Relaxed point defects in V6Ni16Si7 (Fm-3m)

Each is one defect in a periodic cell, named by the atoms that it adds and removes. Nearby atoms may have rearranged, and its site needn't be the most stable one. Unless it was free, the lattice is the bulk crystal's, which may come from another functional.

One interstitial B atom (BNi16Si7V6, net moment 3 μB), relaxed in r2SCAN with the lattice free:
30
Lattice="0 0 10.9952 0 -5.5009 16.4928 5.5009 0 16.4928" pbc="T T T"
V 2.149 -0.004 10.991
Ni 1.85 -1.857 12.839
Si 2.746 -0.004 13.74
Ni 1.284 -1.291 15.199
V 3.344 -0.004 16.488
Ni 1.284 -1.291 17.777
Ni 1.85 -3.651 18.336
Ni 3.643 -1.857 18.336
V 5.497 -0.004 18.617
Si 2.746 -0.004 19.237
Ni 1.85 -1.857 20.138
Ni 1.284 -4.217 20.697
Ni 4.209 -1.291 20.697
Si 2.746 -2.754 21.986
Si 5.497 -0.004 21.986
Ni 1.284 -4.217 23.275
Ni 4.209 -1.291 23.275
Ni 3.643 -3.651 23.834
V 5.497 -0.004 25.355
Ni 1.85 -3.651 25.636
Ni 3.643 -1.857 25.636
Ni 4.209 -4.217 26.195
Si 2.746 -2.754 27.484
V 5.497 -2.156 27.484
B 5.497 -0.004 27.484
Ni 4.209 -4.217 28.772
Si 5.497 -2.754 30.232
Ni 3.643 -3.651 31.133
V 5.497 -3.352 32.981
Si 5.497 -2.754 35.73
